Relaxed structures from a DFT study of CF2 adsorbed on W(110)

They can include metastable forms and reference structures, such as a clean host or a free molecule. Learned potentials proposed many of the starting structures, and made any amorphous part.

A slab (CF2W64), relaxed in rev-vdW-DF2 with the first 32 atoms held:
67
Lattice="10.9878 0 0 -3.6626 10.3594 0 0 0 22.5" pbc="T T F"
W 0 0 6
W 2.747 0 6
W 5.494 0 6
W 8.241 0 6
W -0.916 2.59 6
W 1.831 2.59 6
W 4.578 2.59 6
W 7.325 2.59 6
W -1.831 5.18 6
W 0.916 5.18 6
W 3.663 5.18 6
W 6.41 5.18 6
W -2.747 7.769 6
W 0 7.769 6
W 2.747 7.769 6
W 5.494 7.769 6
W 0.916 1.295 8.243
W 3.663 1.295 8.243
W 6.41 1.295 8.243
W 9.156 1.295 8.243
W 0 3.885 8.243
W 2.747 3.885 8.243
W 5.494 3.885 8.243
W 8.241 3.885 8.243
W -0.916 6.475 8.243
W 1.831 6.475 8.243
W 4.578 6.475 8.243
W 7.325 6.475 8.243
W -1.831 9.064 8.243
W 0.916 9.064 8.243
W 3.663 9.064 8.243
W 6.41 9.064 8.243
W 2.735 0.003 10.489
W 8.229 0.001 10.497
W 10.967 0.016 10.496
W 1.83 2.591 10.495
W 4.586 2.576 10.503
W 7.327 2.588 10.481
W 10.063 2.604 10.496
W -1.836 5.226 10.462
W 0.926 5.18 10.485
W 3.679 5.166 10.496
W 6.421 5.175 10.496
W 5.521 7.75 10.507
W -2.75 7.785 10.479
W 0.004 7.769 10.485
W 2.758 7.756 10.485
W 1.812 10.329 10.452
W 4.579 6.431 12.64
W -0.91 6.486 12.617
W 1.84 6.466 12.65
W -1.827 9.086 12.634
W 0.923 9.066 12.634
W 6.401 9.107 12.637
W 6.359 1.213 12.674
W 0.88 1.308 12.653
W 3.641 1.295 12.663
W 9.104 1.329 12.712
W 5.523 3.83 12.696
W 0.01 3.892 12.654
W 2.772 3.876 12.656
W 8.284 3.945 12.652
W 3.672 9.044 12.651
W 7.325 6.502 12.895
C 7.336 2.579 13.922
F 7.296 6.5 14.791
F 7.336 2.595 15.292

A slab (CF2W64), relaxed in rev-vdW-DF2 with the first 32 atoms held:
67
Lattice="10.9878 0 0 -3.6626 10.3594 0 0 0 22.5" pbc="T T F"
W 0 0 6
W 2.747 0 6
W 5.494 0 6
W 8.241 0 6
W -0.916 2.59 6
W 1.831 2.59 6
W 4.578 2.59 6
W 7.325 2.59 6
W -1.831 5.18 6
W 0.916 5.18 6
W 3.663 5.18 6
W 6.41 5.18 6
W -2.747 7.769 6
W 0 7.769 6
W 2.747 7.769 6
W 5.494 7.769 6
W 0.916 1.295 8.243
W 3.663 1.295 8.243
W 6.41 1.295 8.243
W 9.156 1.295 8.243
W 0 3.885 8.243
W 2.747 3.885 8.243
W 5.494 3.885 8.243
W 8.241 3.885 8.243
W -0.916 6.475 8.243
W 1.831 6.475 8.243
W 4.578 6.475 8.243
W 7.325 6.475 8.243
W -1.831 9.064 8.243
W 0.916 9.064 8.243
W 3.663 9.064 8.243
W 6.41 9.064 8.243
W 5.487 0.005 10.49
W 8.24 0 10.49
W 10.986 0.001 10.484
W -0.916 2.59 10.49
W 1.833 2.589 10.483
W 4.577 2.591 10.488
W 7.325 2.59 10.497
W 0.912 5.178 10.488
W 3.659 5.183 10.49
W 6.409 5.181 10.488
W 9.15 5.185 10.49
W -2.745 7.768 10.487
W 0.009 7.763 10.504
W 2.748 7.774 10.487
W 5.495 7.768 10.483
W -0.913 10.358 10.488
W 0.006 3.866 12.633
W -1.869 9.092 12.639
W 3.682 9.065 12.634
W 0.913 1.298 12.657
W 3.656 1.307 12.656
W 6.408 1.3 12.655
W 9.15 1.3 12.66
W 2.75 3.878 12.662
W 5.494 3.885 12.658
W 8.235 3.883 12.655
W 1.885 6.439 12.728
W -0.952 6.489 12.684
W 4.585 6.475 12.662
W 7.313 6.478 12.656
W 0.891 9.093 12.682
W 6.406 9.066 12.657
C 0.781 7.219 14.273
F -0.276 6.614 15.012
F 0.99 8.411 15.022

A slab (CF2W64), relaxed in rev-vdW-DF2 with the first 32 atoms held:
67
Lattice="10.9878 0 0 -3.6626 10.3594 0 0 0 22.5" pbc="T T F"
W 0 0 6
W 2.747 0 6
W 5.494 0 6
W 8.241 0 6
W -0.916 2.59 6
W 1.831 2.59 6
W 4.578 2.59 6
W 7.325 2.59 6
W -1.831 5.18 6
W 0.916 5.18 6
W 3.663 5.18 6
W 6.41 5.18 6
W -2.747 7.769 6
W 0 7.769 6
W 2.747 7.769 6
W 5.494 7.769 6
W 0.916 1.295 8.243
W 3.663 1.295 8.243
W 6.41 1.295 8.243
W 9.156 1.295 8.243
W 0 3.885 8.243
W 2.747 3.885 8.243
W 5.494 3.885 8.243
W 8.241 3.885 8.243
W -0.916 6.475 8.243
W 1.831 6.475 8.243
W 4.578 6.475 8.243
W 7.325 6.475 8.243
W -1.831 9.064 8.243
W 0.916 9.064 8.243
W 3.663 9.064 8.243
W 6.41 9.064 8.243
W 2.742 0.046 10.462
W 5.504 0 10.485
W -0.889 2.57 10.507
W 1.828 2.606 10.48
W 4.582 2.59 10.485
W 7.336 2.576 10.485
W 6.39 5.15 10.452
W 0.895 5.195 10.496
W 3.651 5.183 10.489
W 9.145 5.181 10.497
W -2.745 7.767 10.481
W -0.009 7.784 10.496
W 2.746 7.77 10.495
W 5.502 7.756 10.503
W 4.594 10.346 10.496
W -3.651 10.355 10.496
W 3.668 1.306 12.616
W 6.418 1.287 12.65
W 9.156 1.251 12.64
W -0.008 3.927 12.637
W 2.751 3.906 12.634
W 5.502 3.886 12.634
W 8.251 3.865 12.651
W 7.274 6.393 12.675
W -0.968 6.508 12.713
W 1.795 6.488 12.653
W 4.557 6.475 12.663
W 6.439 9.01 12.695
W -1.788 9.124 12.651
W 0.926 9.072 12.655
W 3.687 9.056 12.656
W 0.915 1.321 12.896
C -2.738 7.761 13.923
F 0.885 1.314 14.792
F -2.741 7.783 15.293

A slab (CF2W64), relaxed in rev-vdW-DF2 with the first 32 atoms held:
67
Lattice="10.9878 0 0 -3.6626 10.3594 0 0 0 22.5" pbc="T T F"
W 0 0 6
W 2.747 0 6
W 5.494 0 6
W 8.241 0 6
W -0.916 2.59 6
W 1.831 2.59 6
W 4.578 2.59 6
W 7.325 2.59 6
W -1.831 5.18 6
W 0.916 5.18 6
W 3.663 5.18 6
W 6.41 5.18 6
W -2.747 7.769 6
W 0 7.769 6
W 2.747 7.769 6
W 5.494 7.769 6
W 0.916 1.295 8.243
W 3.663 1.295 8.243
W 6.41 1.295 8.243
W 9.156 1.295 8.243
W 0 3.885 8.243
W 2.747 3.885 8.243
W 5.494 3.885 8.243
W 8.241 3.885 8.243
W -0.916 6.475 8.243
W 1.831 6.475 8.243
W 4.578 6.475 8.243
W 7.325 6.475 8.243
W -1.831 9.064 8.243
W 0.916 9.064 8.243
W 3.663 9.064 8.243
W 6.41 9.064 8.243
W 0.045 0.011 10.462
W 2.763 0.002 10.48
W -0.919 2.599 10.485
W 1.83 2.593 10.485
W 4.585 2.579 10.489
W 7.326 2.589 10.495
W 0.899 5.185 10.484
W 3.641 5.151 10.452
W 6.394 5.183 10.503
W 9.139 5.19 10.496
W -0.028 7.789 10.507
W 2.752 7.759 10.497
W 5.491 7.771 10.481
W 8.232 7.779 10.496
W 1.853 10.345 10.496
W 4.595 10.355 10.496
W 0.924 1.304 12.617
W 3.681 1.305 12.634
W -0.01 3.89 12.65
W 2.746 3.893 12.633
W -0.956 6.461 12.639
W 0.959 9.071 12.637
W 6.434 1.266 12.653
W 9.16 1.307 12.655
W 5.501 3.865 12.663
W 8.224 3.905 12.656
W 4.519 6.4 12.675
W 1.81 6.478 12.651
W 7.264 6.484 12.695
W 3.712 9.027 12.713
W 6.451 9.125 12.651
W -1.807 9.073 12.895
C 5.481 7.776 13.922
F -1.806 9.038 14.79
F 5.504 7.789 15.292

A slab (CF2W64), relaxed in rev-vdW-DF2 with the first 32 atoms held:
67
Lattice="10.9878 0 0 -3.6626 10.3594 0 0 0 22.5" pbc="T T F"
W 0 0 6
W 2.747 0 6
W 5.494 0 6
W 8.241 0 6
W -0.916 2.59 6
W 1.831 2.59 6
W 4.578 2.59 6
W 7.325 2.59 6
W -1.831 5.18 6
W 0.916 5.18 6
W 3.663 5.18 6
W 6.41 5.18 6
W -2.747 7.769 6
W 0 7.769 6
W 2.747 7.769 6
W 5.494 7.769 6
W 0.916 1.295 8.243
W 3.663 1.295 8.243
W 6.41 1.295 8.243
W 9.156 1.295 8.243
W 0 3.885 8.243
W 2.747 3.885 8.243
W 5.494 3.885 8.243
W 8.241 3.885 8.243
W -0.916 6.475 8.243
W 1.831 6.475 8.243
W 4.578 6.475 8.243
W 7.325 6.475 8.243
W -1.831 9.064 8.243
W 0.916 9.064 8.243
W 3.663 9.064 8.243
W 6.41 9.064 8.243
W 2.759 -0.001 10.497
W 5.513 0.03 10.452
W 1.804 2.609 10.507
W 4.568 2.603 10.485
W 7.321 2.59 10.485
W 10.075 2.574 10.48
W 9.161 5.133 10.462
W 0.904 5.184 10.496
W 3.647 5.193 10.496
W 6.4 5.18 10.485
W -2.738 7.755 10.496
W -0.002 7.772 10.481
W 2.739 7.783 10.503
W 5.495 7.769 10.495
W -3.642 10.343 10.496
W 4.59 10.356 10.489
W 0.924 1.253 12.637
W 6.402 1.293 12.634
W 9.152 1.273 12.634
W 2.747 3.929 12.64
W 5.486 3.893 12.65
W 8.235 3.874 12.616
W 3.653 1.314 12.651
W -0.958 6.416 12.652
W 1.802 6.528 12.695
W 4.554 6.483 12.656
W 7.316 6.468 12.655
W -1.78 9.031 12.713
W 0.966 9.146 12.674
W 3.683 9.064 12.663
W 6.445 9.051 12.653
W 0 3.858 12.896
C -0.012 7.781 13.925
F 0.028 3.862 14.792
F -0.013 7.762 15.295
